Li3NbSe2Te2 (Cmm2)

This crystal was built from Ag3NbSe2Te2 (Cmm2; itself a constructed crystal) by replacing Ag by Li.

How was it computed?
We optimised the atoms and lattice with plane-wave r2SCAN in our DFT code, keeping the symmetry. For comparison we relaxed it with the hybrid HSE06 (our DFT code) and PBEsol (our DFT code).

Computing times, on virtual CPUs of a shared AMD EPYC server
Method | k-points | One run
r2SCAN (our DFT code) | 4×4×4 | 61 s on 1 CPU
PBEsol (our DFT code) | 4×4×4 | 36 s on 1 CPU
rSCAN (GPAW) | 4×4×4 | not given
DD-r2SCANH (VASP) | 2×2×2 | not given
HSE06 (our DFT code) | 3×3×3 | 94 s on 1 CPU
One run is the wall time to compute the 8-atom cell from scratch, at fixed geometry with those k-points, plus any analysis of its bands, orbitals and charges, which differs between methods. One run of DD-r2SCANH (VASP) leaves out the run for its permittivity. Semilocal runs correct the energies, forces and stresses of HSE06 (our DFT code) for a coarse k-mesh, and a single run's time leaves them out.

Spin-orbit coupling is left out of the properties listed below, though the crystal holds Te. The HSE06 k-mesh is coarse, which can put its gap about 0.05 eV off.

Where are the atoms?
The crystal is orthorhombic (Cmm2). Its primitive cell in POSCAR format:
Li3NbSe2Te2
1.0
4.3929 -4.7249 0
4.3929 4.7249 0
0 0 6.4446
Se Nb Li Te
2 1 3 2
Direct
0.7939 0.2061 0.7151
0.2061 0.7939 0.7151
0 0 0.496
0 0 0.9847
0 0.5 0.5121
0.5 0 0.5121
0.2461 0.2461 0.2653
0.7539 0.7539 0.2653

What does the calculation predict?
Band gap (eV): r2SCAN gives 1.96, HSE06 gives 2.49, PBEsol gives 1.66
Formation energy (eV/atom): r2SCAN gives −0.994, HSE06 gives −0.976, PBEsol gives −0.783
Volume per atom (Å³): r2SCAN gives 33.44, HSE06 gives 33.65, PBEsol gives 31.96
Mean static permittivity: r2SCAN gives 4.7, PBEsol gives 5.0
Bulk modulus (GPa): HSE06 gives 9, PBEsol gives 9
Harmonic-mean electron mass (m_e): r2SCAN gives 1.448, HSE06 gives 1.368, PBEsol gives 1.328

In r2SCAN the gap is indirect; the valence edge is mainly Te p; the conduction edge is mainly Nb d. The hybrid DD-r2SCANH in the program VASP disagrees on the band gap, giving 3.42 eV. mBJ in the program VASP has no result, as it failed a test of convergence.

What is known of its stability?
At 0 K, r2SCAN finds no imaginary vibration at the zone centre.